Relaxed structures: Ge/Zn0.1875Cd0.8125S on Ge(110)

Each layer is strained to the substrate's lattice, and an alloy is one quasirandom cell.

A superlattice of the two layers (Cd26Ge64S32Zn6), relaxed in r2SCAN:
128
Lattice="7.9903 0 0 0 11.3 0 0 0 32.6589" pbc="T T T"
Ge 1.997 4.393 1.034
Ge 5.994 4.393 1.034
Ge 2.001 10.046 1.039
Ge 5.99 10.046 1.039
Ge 0 0.123 1.096
Ge 3.995 0.128 1.119
Ge 0 5.775 1.107
Ge 3.995 5.774 1.096
Ge 0 1.684 3.006
Ge 3.995 1.688 3.017
Ge 0 7.333 3.012
Ge 3.995 7.332 3.007
Ge 1.997 3.09 3.078
Ge 5.994 3.09 3.078
Ge 1.997 8.737 3.078
Ge 5.994 8.737 3.078
Ge 0 0.247 5.007
Ge 3.995 0.248 5.008
Ge 0 5.898 5.008
Ge 3.995 5.898 5.008
Ge 1.997 4.489 5.067
Ge 5.994 4.489 5.067
Ge 1.998 10.137 5.068
Ge 5.993 10.137 5.068
Ge 0 1.664 7.013
Ge 3.995 1.668 7.004
Ge 0 7.312 7.009
Ge 3.995 7.313 7.014
Ge 1.997 3.077 7.054
Ge 5.994 3.077 7.054
Ge 1.997 8.723 7.057
Ge 5.994 8.723 7.057
Ge 0 0.25 9.015
Ge 3.995 0.25 8.994
Ge 1.997 4.488 9.048
Ge 5.993 4.488 9.048
Ge 0 5.901 9.009
Ge 3.995 5.901 9.018
Ge 1.999 10.14 9.046
Ge 5.991 10.14 9.046
Ge 3.995 1.647 10.991
Ge 0 1.656 11.017
Ge 2.001 3.064 11.039
Ge 5.989 3.064 11.039
Ge 0 7.328 10.994
Ge 3.995 7.312 11.018
Ge 2.001 8.731 11.046
Ge 5.989 8.731 11.046
Ge 0 0.267 13.031
Ge 3.995 0.263 13
Ge 1.989 4.512 13.016
Ge 6.001 4.512 13.016
Ge 0 5.92 12.978
Ge 3.995 5.917 13.026
Ge 1.995 10.146 13.053
Ge 5.995 10.146 13.053
Ge 1.971 2.984 14.93
Ge 6.019 2.984 14.93
Ge 1.979 8.569 14.945
Ge 6.011 8.569 14.945
Ge 3.995 1.636 15.007
Ge 0 1.539 15.12
Ge 0 7.146 15.076
Ge 3.995 7.186 15.118
S 1.998 4.23 16.923
S 5.991 4.23 16.923
Zn -0.001 5.593 16.916
Zn 3.995 5.601 16.933
S 1.887 9.781 16.945
S 6.103 9.781 16.946
Zn 0 11.243 16.935
Cd 3.995 11.267 16.915
Cd 1.972 2.638 18.944
Cd 6.018 2.638 18.944
S 0 1.061 18.991
S 0 6.67 18.985
S 3.995 6.699 18.998
Cd 1.982 8.215 18.964
Cd 6.008 8.215 18.964
S 3.995 1.163 19.133
S 1.984 3.925 21.117
S 6.006 3.925 21.117
S 1.99 9.531 21.122
S 6 9.531 21.122
Cd 3.995 5.432 21.198
Cd 0 5.452 21.194
Cd 0 11.09 21.19
Cd 3.995 11.056 21.21
S 3.995 1.159 23.288
Cd 1.967 2.638 23.277
Cd 6.023 2.638 23.277
Cd 1.982 8.219 23.276
Cd 6.008 8.219 23.276
S 0 1.06 23.381
S 0 6.675 23.39
S 3.995 6.706 23.386
S 2 4.156 25.297
S 5.991 4.156 25.297
Zn 0 5.396 25.336
Zn 3.995 5.408 25.326
S 1.885 9.712 25.3
S 6.106 9.712 25.3
Zn 0 11.066 25.325
Cd 3.995 11.08 25.386
S 0 1.056 27.266
Cd 1.967 2.635 27.306
Cd 6.024 2.635 27.306
S 0 6.642 27.301
S 3.995 6.684 27.275
Cd 1.978 8.192 27.299
Cd 6.012 8.192 27.299
S 3.995 1.161 27.473
S 1.994 9.525 29.434
S 5.997 9.525 29.434
S 1.989 3.91 29.47
S 6.002 3.91 29.47
Cd 0 5.427 29.531
Cd 3.995 5.414 29.486
Cd 0 11.055 29.46
Cd 3.995 11.037 29.56
S 0 1.145 31.645
S 3.995 1.164 31.691
Cd 1.989 2.775 31.731
Cd 6.002 2.775 31.731
S 0 6.83 31.682
S 3.995 6.813 31.658
Cd 2.003 8.44 31.727
Cd 5.987 8.44 31.727
